Relaxed structures: Hg0.5Mg0.5Se/CdSe on ZnTe(001)

Each layer is strained to the substrate's lattice, and an alloy is one quasirandom cell.

A superlattice of the two layers (Cd24Hg12Mg12Se48), relaxed in r2SCAN:
96
Lattice="8.6083 0 0 0 8.6083 0 0 0 36.4085" pbc="T T T"
Mg 4.311 0.006 0.689
Mg 4.317 4.317 0.708
Mg 8.595 4.293 0.746
Hg 8.565 8.573 0.703
Se 2.162 4.304 2.097
Se 6.448 4.39 2.149
Se 2.208 0.003 2.159
Se 6.365 8.551 2.226
Hg 2.18 2.166 3.707
Hg 6.441 2.185 3.677
Hg 2.19 6.448 3.711
Mg 6.442 6.447 3.695
Se 8.605 2.164 5.234
Se 4.387 6.376 5.23
Se 8.553 6.465 5.157
Se 4.312 2.197 5.3
Mg 4.305 4.31 6.747
Hg 8.571 4.342 6.779
Hg 4.336 8.571 6.761
Hg 8.601 8.594 6.767
Se 2.213 4.388 8.225
Se 6.357 4.307 8.29
Se 2.161 8.555 8.312
Se 6.466 8.598 8.377
Mg 6.442 2.175 9.715
Mg 6.431 6.426 9.741
Hg 2.183 2.195 9.764
Mg 2.17 6.439 9.766
Se 8.599 6.344 11.117
Se 8.533 2.223 11.2
Se 4.306 6.453 11.202
Se 4.402 2.169 11.278
Mg 4.313 8.597 12.629
Hg 8.554 8.561 12.62
Mg 4.324 4.331 12.669
Mg 8.595 4.311 12.69
Se 2.16 4.312 14.042
Se 6.456 4.398 14.111
Se 2.191 8.605 14.071
Se 6.371 8.531 14.165
Hg 2.166 2.16 15.623
Hg 6.457 2.175 15.599
Mg 6.459 6.446 15.659
Hg 2.171 6.457 15.654
Se 8.556 6.456 17.137
Se 0 2.156 17.178
Se 4.31 2.159 17.2
Se 4.376 6.452 17.16
Cd 4.304 4.32 18.721
Cd 8.605 4.318 18.703
Cd 4.309 8.6 18.709
Cd 8.605 8.595 18.697
Se 2.145 4.312 20.247
Se 2.149 8.6 20.237
Se 6.461 4.307 20.259
Se 6.461 8.605 20.253
Cd 2.151 2.15 21.777
Cd 6.459 2.151 21.791
Cd 2.151 6.458 21.794
Cd 6.459 6.457 21.797
Se 0.005 2.151 23.329
Se 4.301 2.151 23.325
Se 0.002 6.457 23.337
Se 4.304 6.456 23.333
Cd 0.001 0.002 24.875
Cd 4.304 0.002 24.872
Cd 0.002 4.301 24.874
Cd 4.304 4.302 24.871
Se 2.153 -0.001 26.415
Se 6.456 0 26.414
Se 2.153 4.303 26.416
Se 6.456 4.303 26.414
Cd 2.151 2.15 27.956
Cd 6.458 2.15 27.956
Cd 2.151 6.457 27.957
Cd 6.457 6.456 27.957
Se 0 2.148 29.5
Se 4.304 2.145 29.493
Se 0.001 6.458 29.501
Se 4.303 6.46 29.496
Cd 0.001 -0.001 31.049
Cd 4.302 0 31.045
Cd 0.001 4.302 31.038
Cd 4.301 4.301 31.025
Se 2.153 0.004 32.595
Se 6.454 0 32.588
Se 2.158 4.296 32.576
Se 6.447 4.298 32.565
Cd 2.165 2.157 34.142
Cd 6.442 2.157 34.124
Cd 2.171 6.447 34.117
Cd 6.435 6.445 34.111
Se 8.604 6.361 35.628
Se 4.312 2.161 35.704
Se 8.598 2.212 35.658
Se 4.306 6.459 35.691
